Relaxed surfaces of Si2Al15Ga16As31 (R3m)

Miller indices refer to the conventional cell with roughly a = 8.0 Å, c = 78.3 Å. A slab's termination, or an adsorbate's site, needn't be the most stable one. Unless it was free, the lattice is the bulk crystal's, which may come from another functional.

A (1 0 -1 16) slab (45 Al, 93 As, 48 Ga and 6 Si atoms), relaxed in r2SCAN with the first 64 atoms held:
192
Lattice="8.0166 0 0 0 45.3365 0 0 0 24.096" pbc="T T F"
As 0 1.4 10.993
As 4.008 1.424 11.038
Al 2.031 2.865 10.976
Al 5.986 2.865 10.976
As 0 7.123 11.02
As 4.008 12.755 11.042
As 0 24.086 11.046
As 4.008 24.087 11.045
As 0 29.752 11.048
As 4.008 29.756 11.042
Ga 2.001 31.174 11.043
Ga 6.015 31.174 11.043
As 0 35.425 11.029
As 4.008 35.424 11.04
As 0 41.085 11.044
As 4.008 41.121 10.999
Ga 1.984 42.523 11.039
Ga 6.032 42.523 11.039
Si 4.008 7.065 11.074
Ga 2.063 8.452 11.058
Ga 5.954 8.452 11.058
As 0 12.743 11.065
Al 1.997 14.158 11.067
Al 6.019 14.158 11.067
As 0 18.412 11.055
As 4.008 18.405 11.066
Ga 2.006 19.828 11.055
Ga 6.011 19.828 11.055
Al 2.004 25.494 11.058
Al 6.013 25.494 11.058
Al 2.004 36.832 11.053
Al 6.012 36.832 11.053
Ga 4.008 0.011 13.037
As 2.043 4.29 13.035
As 5.973 4.29 13.035
Al 0 5.738 13.006
Si 4.008 5.717 12.983
As 1.99 9.938 13.009
As 6.026 9.938 13.009
Ga 4.008 11.337 13.049
As 2.004 26.921 13.049
As 6.012 26.921 13.049
Ga 0 34.005 13.043
As 2.009 38.268 13.037
As 6.008 38.268 13.037
Al 4.008 39.688 13.026
As 2.007 43.924 13.05
As 6.009 43.924 13.05
Ga 0 45.33 13.022
Ga 0 11.37 13.12
As 2.001 15.574 13.065
As 6.015 15.574 13.065
Al 0 16.984 13.064
Al 4.008 16.979 13.084
As 2.005 21.248 13.059
As 6.012 21.248 13.059
Ga 0 22.666 13.06
Ga 4.008 22.666 13.056
Al 0 28.329 13.061
Al 4.008 28.332 13.058
As 2.004 32.587 13.051
As 6.013 32.587 13.051
Ga 4.008 34.004 13.05
Al 0 39.668 13.056
Si 0 1.089 6.826
As 4.008 1.28 6.806
As 0 6.93 6.82
As 4.008 6.902 6.839
As 4.008 12.595 6.844
As 0 18.258 6.814
As 4.008 18.254 6.819
As 0 23.934 6.837
As 4.008 23.935 6.836
As 0 29.598 6.806
As 4.008 29.597 6.803
As 0 35.283 6.823
As 4.008 35.28 6.829
As 0 40.967 6.797
As 4.008 41.065 6.84
As 0 12.584 6.876
Ga 1.941 2.351 7.486
Ga 6.076 2.351 7.486
Al 2.013 8.086 7.495
Al 6.003 8.086 7.495
Ga 2.006 13.77 7.52
Ga 6.01 13.77 7.52
Al 2.005 19.425 7.487
Al 6.012 19.425 7.487
Ga 2.004 25.112 7.502
Ga 6.013 25.112 7.502
Al 2.005 30.765 7.475
Al 6.012 30.765 7.475
Ga 2.004 36.459 7.493
Ga 6.013 36.459 7.493
Al 1.963 42.191 7.472
Al 6.054 42.191 7.472
Si 0 0.103 8.914
Al 4.008 0.113 8.932
Ga 0 39.733 8.947
Ga 4.008 39.745 8.929
As 2.014 4.272 8.984
As 6.003 4.272 8.984
Ga 0 5.697 8.96
Ga 4.008 5.733 9.04
Al 0 11.328 9.008
Al 4.008 11.351 8.983
Ga 0 17.049 8.97
Ga 4.008 17.049 8.979
As 2.005 21.276 9.047
As 6.012 21.276 9.047
Al 0 22.695 8.982
Al 4.008 22.696 8.98
Ga 0 28.385 8.962
Ga 4.008 28.385 8.959
As 2.004 32.618 9.034
As 6.013 32.618 9.034
Al 0 34.038 8.962
Al 4.008 34.038 8.971
As 2.011 9.927 9.064
As 6.006 9.927 9.064
As 2.003 15.619 9.075
As 6.013 15.619 9.075
As 2.004 26.957 9.066
As 6.012 26.957 9.066
As 2.008 38.307 9.053
As 6.009 38.307 9.053
As 1.955 44.023 9.074
As 6.062 44.023 9.074
As 0 1.498 14.991
As 4.008 1.461 15.039
As 0 7.105 15.032
As 4.008 7.078 14.986
Al 1.983 8.546 15.017
Al 6.034 8.546 15.017
As 4.008 12.852 15.021
As 0 29.791 15.046
As 4.008 29.793 15.044
As 0 35.47 15.039
As 4.008 35.466 15.047
As 0 41.13 15.04
As 4.008 41.132 15.03
Ga 2.023 2.9 15.105
Ga 5.994 2.9 15.105
Si 0 12.838 15.096
As 0 18.447 15.05
As 4.008 18.456 15.052
Al 2.002 19.872 15.144
Al 6.015 19.872 15.144
As 0 24.125 15.059
As 4.008 24.123 15.057
Ga 2.005 25.548 15.123
Ga 6.012 25.548 15.123
Al 2.003 31.215 15.138
Al 6.013 31.215 15.138
Ga 2.007 36.893 15.111
Ga 6.01 36.893 15.111
Al 2.003 42.554 15.133
Al 6.013 42.554 15.133
Ga 1.967 14.204 15.155
Ga 6.05 14.204 15.155
Si 0 11.025 16.457
Al 4.008 11.006 16.517
Ga 0 5.279 16.605
Ga 4.008 5.25 16.601
Ga 0 16.615 16.643
Ga 4.008 16.635 16.646
Al 0 22.273 16.613
Al 4.008 22.271 16.612
Ga 0 27.95 16.622
Ga 4.008 27.952 16.621
Al 0 33.621 16.598
Al 4.008 33.617 16.603
Ga 0 39.288 16.614
Ga 4.008 39.29 16.605
Al 0 44.984 16.563
Al 4.008 44.952 16.597
As 1.92 9.821 17.154
As 6.097 9.821 17.154
As 2 4.089 17.28
As 6.017 4.089 17.28
As 2.015 15.448 17.31
As 6.002 15.448 17.31
As 2.004 21.112 17.276
As 6.013 21.112 17.276
As 2.005 26.766 17.285
As 6.012 26.766 17.285
As 2.002 32.459 17.266
As 6.014 32.459 17.266
As 2.006 38.105 17.275
As 6.011 38.105 17.275
As 1.992 43.812 17.253
As 6.025 43.812 17.253

A (11-20) slab (45 Al, 93 As, 48 Ga and 6 Si atoms), relaxed in r2SCAN:
192
Lattice="13.8852 0 0 4.6284 26.1608 0 0 0 26.0827" pbc="T T F"
As 3.401 2.541 6.718
As 5.683 5.825 6.786
As 8.003 9.063 6.798
As 10.316 12.348 6.794
As 12.633 15.603 6.8
As 14.937 18.904 6.807
As 17.254 22.148 6.813
As 5.582 25.488 6.982
Ga 5.425 3.554 7.407
Ga 10.045 10.079 7.442
Al 3.07 0.356 7.549
Al 7.736 6.798 7.501
Al 12.364 13.335 7.503
Ga 14.666 16.631 7.45
Al 16.992 19.876 7.51
Ga 5.389 23.164 7.504
Si 13.763 2.422 8.693
As 2.239 5.761 8.749
Ga 2.139 3.301 8.844
As 4.564 9.017 8.771
As 6.879 12.321 8.764
As 9.201 15.578 8.763
As 11.515 18.882 8.766
As 13.837 22.174 8.782
As 16.218 25.413 8.841
As 7.017 2.433 8.921
Al 4.552 6.556 8.93
Ga 6.859 9.876 8.921
Al 9.19 13.117 8.923
Ga 11.495 16.434 8.918
Al 13.817 19.698 8.932
Si 13.807 0.113 9.022
As 9.331 5.666 8.991
As 11.631 8.949 8.969
As 13.963 12.198 8.992
As 16.259 15.492 8.97
As 4.71 18.738 8.99
As 7.014 22.029 8.973
Ga 16.156 22.955 8.961
As 9.316 25.305 8.973
Al 6.801 0.149 9.532
Ga 9.166 3.318 9.514
Al 11.484 6.612 9.511
Ga 13.786 9.846 9.517
Al 16.109 13.153 9.514
Ga 4.528 16.388 9.518
Al 6.854 19.694 9.518
Ga 9.154 22.965 9.516
Ga 12.998 3.076 10.846
As 3.479 2.464 10.907
Al 1.374 6.349 10.906
Ga 3.711 9.627 10.919
Al 6.011 12.904 10.914
Ga 8.346 16.176 10.914
Al 10.64 19.456 10.914
Ga 12.959 22.742 10.936
As 5.822 5.666 10.953
As 8.122 8.958 10.951
As 10.454 12.24 10.957
As 12.754 15.507 10.952
As 15.083 18.795 10.957
As 17.398 22.033 10.973
As 5.817 25.333 10.966
Al 15.243 26.075 10.967
Al 3.505 0.047 11.062
As 10.607 2.368 11.128
Ga 5.804 3.203 11.128
As 12.906 5.58 11.085
Al 8.114 6.509 11.091
As 15.233 8.843 11.1
Ga 10.415 9.792 11.091
As 3.655 12.129 11.09
Al 12.755 13.058 11.086
As 5.98 15.393 11.101
Ga 15.044 16.347 11.088
As 8.289 18.673 11.09
Al 3.505 19.59 11.089
As 10.603 21.946 11.092
Ga 5.797 22.882 11.091
As 12.856 25.251 11.145
Si 7.046 0.001 13.041
Si 7.002 2.347 13.041
As 13.969 2.418 13.041
Ga 2.429 3.177 13.041
Ga 9.255 3.157 13.041
As 2.413 5.646 13.041
As 9.339 5.641 13.041
Al 4.744 6.423 13.041
Al 11.677 6.426 13.041
As 4.74 8.896 13.041
As 11.649 8.906 13.041
Ga 7.061 9.723 13.041
Ga 13.974 9.72 13.041
As 7.043 12.19 13.041
As 13.983 12.197 13.041
Al 2.432 12.994 13.041
Al 9.367 12.984 13.041
As 9.369 15.45 13.041
As 16.283 15.47 13.041
Ga 4.729 16.273 13.041
Ga 11.691 16.271 13.041
As 4.74 18.743 13.041
As 11.671 18.74 13.041
Al 7.075 19.547 13.041
Al 13.995 19.533 13.041
As 7.049 22.025 13.041
As 13.996 21.998 13.041
Ga 9.382 22.831 13.041
Ga 16.316 22.822 13.041
As 9.398 25.313 13.041
As 16.293 25.278 13.041
Al 4.711 26.139 13.041
As 12.856 25.251 14.938
Al 3.505 0.047 15.02
As 10.607 2.368 14.954
Ga 5.804 3.203 14.954
As 12.906 5.58 14.998
Al 8.114 6.509 14.991
As 15.233 8.843 14.982
Ga 10.415 9.792 14.991
As 3.655 12.129 14.993
Al 12.755 13.058 14.997
As 5.98 15.393 14.982
Ga 15.044 16.347 14.994
As 8.289 18.673 14.992
Al 3.505 19.59 14.994
As 10.603 21.946 14.991
Ga 5.797 22.882 14.992
As 5.822 5.666 15.13
As 8.122 8.958 15.131
As 10.454 12.24 15.126
As 12.754 15.507 15.131
As 15.083 18.795 15.126
As 17.398 22.033 15.109
Ga 12.959 22.742 15.147
As 5.817 25.333 15.117
Al 15.243 26.075 15.116
As 3.479 2.464 15.176
Ga 12.998 3.076 15.237
Al 1.374 6.349 15.177
Ga 3.711 9.627 15.164
Al 6.011 12.904 15.169
Ga 8.346 16.176 15.168
Al 10.64 19.456 15.169
Al 6.801 0.149 16.551
Ga 9.166 3.318 16.568
Al 11.484 6.612 16.572
Ga 13.786 9.846 16.565
Al 16.109 13.153 16.569
Ga 4.528 16.388 16.565
Al 6.854 19.694 16.565
Ga 9.154 22.965 16.566
Si 13.807 0.113 17.06
As 9.331 5.666 17.091
As 11.631 8.949 17.114
As 13.963 12.198 17.091
As 16.259 15.492 17.113
As 4.71 18.738 17.093
As 7.014 22.029 17.11
Ga 16.156 22.955 17.122
As 9.316 25.305 17.11
As 7.017 2.433 17.162
Ga 2.139 3.301 17.239
Al 4.552 6.556 17.153
Ga 6.859 9.876 17.162
Al 9.19 13.117 17.16
Ga 11.495 16.434 17.165
Al 13.817 19.698 17.151
As 16.218 25.413 17.241
As 2.239 5.761 17.334
As 4.564 9.017 17.312
As 6.879 12.321 17.319
As 9.201 15.578 17.319
As 11.515 18.882 17.317
As 13.837 22.174 17.301
Si 13.763 2.422 17.39
Al 3.07 0.356 18.534
Al 7.736 6.798 18.582
Ga 10.045 10.079 18.64
Al 12.364 13.335 18.58
Ga 14.666 16.631 18.633
Al 16.992 19.876 18.573
Ga 5.389 23.164 18.579
Ga 5.425 3.554 18.675
As 5.582 25.488 19.101
As 5.683 5.825 19.297
As 8.003 9.063 19.285
As 10.316 12.348 19.289
As 12.633 15.603 19.283
As 14.937 18.904 19.275
As 17.254 22.148 19.27
As 3.401 2.541 19.365

A (1 0 -1 16) slab (45 Al, 93 As, 48 Ga and 6 Si atoms), relaxed in r2SCAN with the first 64 atoms held:
192
Lattice="8.0166 0 0 0 45.3365 0 0 0 24.0497" pbc="T T F"
Ga 4.008 0.011 11.03
As 2.043 4.29 11.029
As 5.973 4.29 11.029
Al 0 5.738 10.999
Si 4.008 5.717 10.976
As 1.99 9.938 11.003
As 6.026 9.938 11.003
Ga 4.008 11.337 11.042
Ga 4.008 22.666 11.05
As 2.004 26.921 11.043
As 6.012 26.921 11.043
As 2.004 32.587 11.044
As 6.013 32.587 11.044
Ga 0 34.005 11.037
Ga 4.008 34.004 11.044
As 2.009 38.268 11.03
As 6.008 38.268 11.03
Al 0 39.668 11.05
Al 4.008 39.688 11.02
As 2.007 43.924 11.044
As 6.009 43.924 11.044
Ga 0 45.33 11.015
Ga 0 11.37 11.114
As 2.001 15.574 11.059
As 6.015 15.574 11.059
Al 0 16.984 11.057
Al 4.008 16.979 11.077
As 2.005 21.248 11.052
As 6.012 21.248 11.052
Ga 0 22.666 11.054
Al 0 28.329 11.055
Al 4.008 28.332 11.052
As 4.008 1.418 13.044
As 0 1.454 12.998
Ga 2.024 2.857 13.038
Ga 5.993 2.857 13.038
As 0 7.094 13.038
As 4.008 7.07 12.993
Al 1.978 8.535 12.976
Al 6.039 8.535 12.976
As 4.008 12.793 13.02
As 0 18.425 13.042
As 0 29.757 13.045
As 4.008 29.756 13.046
As 0 35.426 13.041
As 4.008 35.422 13.048
Ga 2.007 36.844 13.043
Ga 6.01 36.844 13.043
As 0 41.094 13.04
As 4.008 41.096 13.028
Si 0 12.735 13.074
Ga 1.945 14.122 13.058
Ga 6.071 14.122 13.058
As 4.008 18.413 13.065
Al 2.011 19.829 13.067
Al 6.006 19.829 13.067
As 0 24.075 13.065
As 4.008 24.082 13.055
Ga 2.002 25.498 13.055
Ga 6.014 25.498 13.055
Al 2.004 31.165 13.058
Al 6.012 31.165 13.058
Al 2.004 42.502 13.052
Al 6.013 42.502 13.052
As 2.015 4.095 6.759
As 6.002 4.095 6.759
As 2.004 9.735 6.824
As 6.013 9.735 6.824
As 2.005 15.427 6.841
As 6.012 15.427 6.841
As 2.005 21.089 6.814
As 6.012 21.089 6.814
As 2.004 26.771 6.83
As 6.013 26.771 6.83
As 2.004 32.435 6.8
As 6.012 32.435 6.8
As 2.002 38.098 6.816
As 6.015 38.098 6.816
As 1.92 43.899 6.85
As 6.096 43.899 6.85
Ga 0 5.267 7.473
Ga 4.008 5.301 7.509
Al 0 10.894 7.521
Al 4.008 10.907 7.487
Ga 0 16.606 7.506
Ga 4.008 16.607 7.51
Al 0 22.256 7.485
Al 4.008 22.258 7.483
Ga 0 27.947 7.495
Ga 4.008 27.946 7.495
Al 0 33.599 7.468
Al 4.008 33.599 7.47
Ga 0 39.27 7.487
Ga 4.008 39.263 7.484
Al 4.008 45.029 7.495
Si 0 44.963 7.666
Al 2.037 2.94 8.899
Al 5.98 2.94 8.899
As 0 7.138 9.01
Ga 2.067 8.493 8.97
Ga 5.949 8.493 8.97
As 4.008 12.772 9.033
Al 1.997 14.193 8.989
Al 6.02 14.193 8.989
Ga 2.006 19.876 8.971
Ga 6.01 19.876 8.971
As 0 24.112 9.043
As 4.008 24.113 9.04
Al 2.004 25.531 8.977
Al 6.013 25.531 8.977
Ga 2.004 31.219 8.956
Ga 6.013 31.219 8.956
As 0 35.451 9.031
As 4.008 35.451 9.035
Al 2.004 36.868 8.97
Al 6.013 36.868 8.97
As 0 41.128 9.043
As 4.008 41.145 9.003
Ga 1.986 42.568 8.977
Ga 6.031 42.568 8.977
As 0 1.499 9.057
As 4.008 1.492 9.066
Si 4.008 7.085 9.08
As 0 12.761 9.055
As 0 18.45 9.067
As 4.008 18.444 9.081
As 0 29.793 9.061
As 4.008 29.793 9.059
As 2.001 4.296 15.041
As 6.016 4.296 15.041
As 1.975 9.984 14.997
As 6.041 9.984 14.997
Si 0 11.391 14.988
As 2.023 15.651 15.028
As 5.993 15.651 15.028
As 2.003 32.629 15.042
As 6.013 32.629 15.042
As 2.005 38.301 15.044
As 6.012 38.301 15.044
As 1.999 43.976 15.023
As 6.018 43.976 15.023
Al 0 0.076 15.098
Al 4.008 0.051 15.131
Ga 0 5.731 15.101
Ga 4.008 5.711 15.074
Al 4.008 11.46 15.079
Ga 0 17.055 15.125
As 1.995 21.286 15.054
As 6.022 21.286 15.054
Al 0 22.71 15.15
Al 4.008 22.695 15.147
As 2.004 26.958 15.055
As 6.013 26.958 15.055
Ga 0 28.38 15.12
Ga 4.008 28.379 15.12
Al 4.008 34.048 15.137
Al 0 34.051 15.131
Ga 0 39.721 15.117
Ga 4.008 39.724 15.108
Ga 4.008 17.119 15.225
Al 2.021 13.774 16.507
Al 5.996 13.774 16.507
Al 2.005 2.445 16.594
Al 6.011 2.445 16.594
Ga 1.971 8.154 16.578
Ga 6.046 8.154 16.578
Al 2.005 25.104 16.612
Al 6.012 25.104 16.612
Ga 2.004 30.786 16.619
Ga 6.013 30.786 16.619
Al 2.005 36.449 16.602
Al 6.012 36.449 16.602
Ga 1.999 42.136 16.602
Ga 6.018 42.136 16.602
Ga 1.971 19.456 16.678
Ga 6.045 19.456 16.678
As 0 12.485 17.091
As 0 1.279 17.248
As 4.008 6.986 17.188
As 4.008 12.601 17.244
As 4.008 1.283 17.264
As 0 6.934 17.272
As 0 18.24 17.297
Si 4.008 18.417 17.27
As 4.008 23.946 17.276
As 0 23.953 17.283
As 0 29.603 17.282
As 4.008 29.604 17.281
As 0 35.291 17.265
As 4.008 35.29 17.268
As 0 40.948 17.274
As 4.008 40.956 17.261

A (01-12) slab (30 Al, 62 As, 32 Ga and 4 Si atoms), relaxed in r2SCAN with the first 48 atoms held:
128
Lattice="8.0166 0 0 0 26.5671 0 0 0 26.3442" pbc="T T F"
As 2.001 2.994 10.813
As 6.015 2.994 10.813
As 0 9.656 10.819
As 4.008 9.655 10.818
As 1.999 16.314 10.824
As 6.017 16.314 10.824
As 4.008 22.949 10.82
As 0 22.98 10.78
Al 0 3.595 12.089
Al 4.008 3.575 12.093
Al 2.004 10.245 12.098
Al 6.012 10.245 12.098
Al 0 16.929 12.105
Al 4.008 16.892 12.099
Al 2.031 23.619 12.098
Al 5.986 23.619 12.098
As 0 6.021 12.525
As 4.008 6.009 12.523
As 2.004 12.672 12.527
As 6.013 12.672 12.527
As 4.008 19.317 12.524
As 0 19.373 12.538
As 2.018 26.001 12.527
As 5.999 26.001 12.527
Ga 2.006 6.624 13.806
Ga 6.011 6.624 13.806
Ga 0 13.283 13.807
Ga 4.008 13.276 13.809
Ga 2.024 19.934 13.824
Ga 5.993 19.934 13.824
Ga 0 26.562 13.81
Ga 4.008 26.511 13.87
As 0 2.413 14.238
As 4.008 2.388 14.236
As 2.004 9.05 14.237
As 6.013 9.05 14.237
As 0 15.71 14.234
As 4.008 15.699 14.238
As 2.043 22.363 14.265
As 5.973 22.363 14.265
Al 2.011 2.989 15.518
Al 6.006 2.989 15.518
Al 0 9.643 15.517
Al 4.008 9.64 15.516
Al 2.004 16.288 15.517
Al 6.012 16.288 15.517
Si 4.008 23.018 15.533
Al 0 23.006 15.562
As -0.001 3.747 7.186
As 4.027 3.823 7.186
As 5.99 10.439 7.196
As 2.013 10.46 7.173
As 4.025 17.082 7.172
As 8.001 17.109 7.187
As 6.108 23.746 7.292
As 1.919 23.765 7.271
Ga 0.704 1.504 7.505
Ga 3.193 1.633 7.465
Ga 1.229 8.264 7.547
Ga 6.759 8.241 7.581
Ga 0.761 14.911 7.555
Ga 3.248 14.885 7.561
Ga 2.773 21.577 7.581
Ga 5.272 21.553 7.613
Al 2.016 17.505 8.548
Al 6.028 4.065 8.556
Al 1.993 4.199 8.551
Al 3.994 10.73 8.563
Al 0.001 10.864 8.55
Al 6.004 17.369 8.559
Al 4.005 24.238 8.627
Si 0.012 24.16 8.65
As 6.005 6.531 9.139
As 2.032 6.606 9.138
As 4.024 13.197 9.128
As 6.014 19.829 9.149
As 1.986 19.904 9.149
Si 7.991 26.457 9.109
As 4.021 0.041 9.151
As 7.993 13.26 9.163
Ga 6.07 0.595 10.323
Ga 1.94 0.556 10.352
Ga 0.004 7.211 10.399
Ga 4.027 7.249 10.374
Ga 2.02 13.866 10.406
Ga 5.988 13.91 10.38
Ga 4.007 20.515 10.416
Ga 7.998 20.57 10.354
As 5.979 5.423 15.902
As 0.037 12.082 15.902
As 5.982 18.718 15.898
As 0.052 25.403 15.94
Si 4.002 25.314 16.046
As 2.032 5.408 16.068
As 3.981 12.062 16.067
As 2.029 18.708 16.062
Ga 7.931 5.808 17.278
Ga 6.099 12.472 17.277
Ga 7.93 19.14 17.272
Ga 4.097 19.279 17.339
Ga 6.062 25.694 17.264
Ga 4.097 5.956 17.365
Ga 1.918 12.614 17.368
Ga 1.997 25.842 17.355
As 6.007 1.597 17.621
As 8.012 8.27 17.624
As 6.01 14.932 17.631
As 8.01 21.587 17.623
As 4.014 21.843 17.672
As 2.005 1.835 17.786
As 4.011 8.507 17.79
As 2 15.168 17.793
Al 4.137 2.815 18.492
Al 7.883 2.793 18.512
Al 1.872 9.477 18.497
Al 6.143 9.473 18.52
Al 7.882 16.139 18.517
Al 4.135 16.155 18.493
Al 1.863 22.827 18.478
Al 6.153 22.834 18.498
As 4.757 4.898 19.539
As 7.284 4.892 19.524
As 1.26 11.562 19.544
As 6.749 11.569 19.53
As 4.75 18.247 19.53
As 7.279 18.237 19.524
As 1.267 24.863 19.573
As 6.768 24.876 19.563

A (11-23) slab (45 Al, 93 As, 48 Ga and 6 Si atoms), relaxed in r2SCAN with the first 72 atoms held:
192
Lattice="13.8852 0 0 -2.3142 26.4661 0 0 0 25.8252" pbc="T T F"
As 10.422 0.946 10.828
As 3.479 0.951 10.8
As 2.314 14.137 10.807
As 9.257 14.144 10.808
Ga 12.762 1.685 10.867
Ga 4.628 14.945 10.931
Ga 11.574 14.952 10.932
Ga 5.819 1.667 10.984
As 5.787 4.117 11.302
As 12.73 4.118 11.297
As 4.628 17.378 11.304
As 11.577 17.388 11.305
Al 1.153 4.924 11.416
Al 8.096 4.922 11.43
Al 0 18.207 11.431
Al 6.942 18.171 11.425
As 1.157 7.359 11.796
As 8.099 7.359 11.797
As 6.946 20.604 11.798
As 0 20.661 11.807
Ga 3.472 8.167 11.918
Ga 10.415 8.167 11.922
Ga 2.337 21.429 11.924
Ga 9.257 21.427 11.924
As 3.471 10.603 12.293
As 10.414 10.603 12.293
As 9.257 23.846 12.295
As 2.359 23.869 12.298
Al 5.785 11.397 12.415
Al 12.728 11.397 12.415
Si 4.628 24.725 12.429
Al 11.54 24.718 12.428
As -0.016 0.645 12.795
Si 6.943 0.569 12.783
As -1.157 13.833 12.788
As 5.786 13.833 12.789
Ga 2.314 1.411 12.912
Ga 9.189 1.372 12.906
Ga 1.155 14.649 12.91
Ga 8.098 14.648 12.916
As 2.314 3.839 13.284
As 9.254 3.814 13.281
As 1.154 17.085 13.281
As 8.097 17.084 13.291
Al 4.636 4.62 13.404
Al 11.571 4.601 13.401
Al 3.471 17.868 13.406
Al 10.414 17.868 13.407
As 11.571 7.043 13.775
As 4.629 7.055 13.777
As 3.47 20.3 13.782
As 10.412 20.301 13.776
Ga -0.002 7.863 13.901
Ga 6.943 7.867 13.902
Ga -1.169 21.122 13.925
Ga 5.774 21.128 13.886
As 5.763 23.571 14.241
As 0 10.299 14.274
As 6.943 10.3 14.274
As -1.18 23.559 14.318
Al 2.314 11.097 14.396
Al 9.257 11.093 14.396
Al 1.172 24.41 14.436
Al 8.115 24.418 14.383
As 3.479 0.339 14.79
As 10.422 0.343 14.763
Ga 5.819 1.078 14.829
As 2.314 13.537 14.77
As 9.256 13.53 14.769
Ga 12.762 1.06 14.946
Ga 4.632 14.345 14.894
Ga 11.571 14.338 14.893
As 5.654 4.777 7.081
As 11.491 17.954 7.143
As 12.629 4.875 7.159
As 4.343 18.064 7.18
As 1.033 8.127 7.635
As 7.979 8.145 7.637
As -0.17 21.416 7.647
As 6.75 21.32 7.671
Ga 13.156 2.69 7.754
Ga 3.532 15.789 7.788
Al 7.594 5.751 7.879
Al -0.478 19.021 7.927
Al 0.868 5.76 7.976
Al 6.464 18.909 7.954
As 3.29 11.267 8.115
As 10.313 11.358 8.135
As 2.169 24.594 8.129
As 9.175 24.513 8.199
Si 11.602 24.911 8.206
Ga 10.084 8.972 8.446
Ga 8.907 22.134 8.447
Ga 1.938 22.218 8.447
Ga 3.177 8.871 8.46
As 6.689 1.347 8.617
As -1.223 14.607 8.636
As 5.615 14.424 8.669
Si -0.04 0.774 8.839
Al 5.392 12.008 8.944
Al 12.434 12.227 8.927
Ga 1.143 15.297 8.968
Al 4.25 25.434 8.991
Al 4.806 5.134 9.24
Ga 1.944 2.03 9.303
As 2.375 4.417 9.3
As 9.226 4.458 9.251
As 8.125 17.71 9.279
As 1.125 17.757 9.319
Al 10.572 18.424 9.26
Ga 8.817 2.059 9.385
Al 11.567 5.215 9.417
Ga 7.74 15.347 9.359
Al 3.441 18.538 9.405
As 4.646 7.568 9.847
As 11.596 7.648 9.812
As 10.42 20.847 9.84
As 3.481 20.944 9.834
Ga 6.959 8.438 9.857
Ga 0.032 8.469 9.882
Ga 5.798 21.721 9.904
Ga -1.158 21.772 9.879
As 0.026 10.892 10.314
As 6.982 10.874 10.331
Al 9.315 11.704 10.344
As -1.204 24.197 10.332
Al 1.152 24.977 10.335
Al 2.348 11.708 10.372
As 5.789 24.159 10.409
Al 8.167 24.974 10.38
As 5.806 3.516 15.282
As 12.773 3.509 15.288
As 4.68 16.774 15.296
As 11.6 16.776 15.291
Al 1.243 4.262 15.494
Al 8.135 4.269 15.461
Al 0.059 17.497 15.478
Al 7.04 17.526 15.489
As 1.213 6.733 15.745
As 7.014 20.008 15.734
As 8.119 6.732 15.751
As 0.026 19.966 15.759
Ga 10.438 7.482 15.925
Ga 2.341 20.727 15.933
Ga 9.353 20.812 15.943
Ga 3.541 7.559 15.95
As 10.478 9.908 16.162
As 2.365 23.151 16.174
As 9.389 23.299 16.244
As 3.54 10.028 16.268
Al 5.91 10.82 16.443
Al 12.74 10.791 16.416
Al 4.612 24.068 16.406
Si 11.684 24.147 16.395
Si 0.313 0.023 16.687
As 6.056 13.306 16.709
Ga 9.165 0.944 16.937
As 12.445 13.195 16.882
Ga 1.045 14.152 16.924
As 4.294 26.452 16.88
Ga 2.654 0.987 17.003
Al 11.226 4.324 16.966
Al 4.368 4.421 17.014
Ga 8.621 14.308 17.004
Al 3.13 17.565 16.985
Al 10.17 17.686 17.022
Ga -0.331 7.525 17.421
Ga 5.472 20.783 17.411
As 9.105 3.319 17.515
As 2.268 3.358 17.537
Ga 6.721 7.684 17.483
As 1.023 16.538 17.524
As 8.071 16.624 17.541
Ga -1.393 20.916 17.454
Al 1.064 24.281 17.822
Al 1.898 10.714 17.908
Al 9.154 10.957 17.851
Al 7.757 24.033 17.912
As 11.435 6.514 17.969
As 4.584 6.645 17.996
Ga 4.145 13.115 18.019
As 3.355 19.769 17.972
As 10.364 19.907 18.01
Ga 10.019 26.388 18.089
As -1.173 23.228 18.327
As -0.197 9.707 18.445
As 5.658 22.982 18.376
As 6.995 9.922 18.459
As 10.238 13.102 18.479
As 2.159 26.395 18.461
As 2.062 12.919 18.965
As 7.881 26.213 18.97
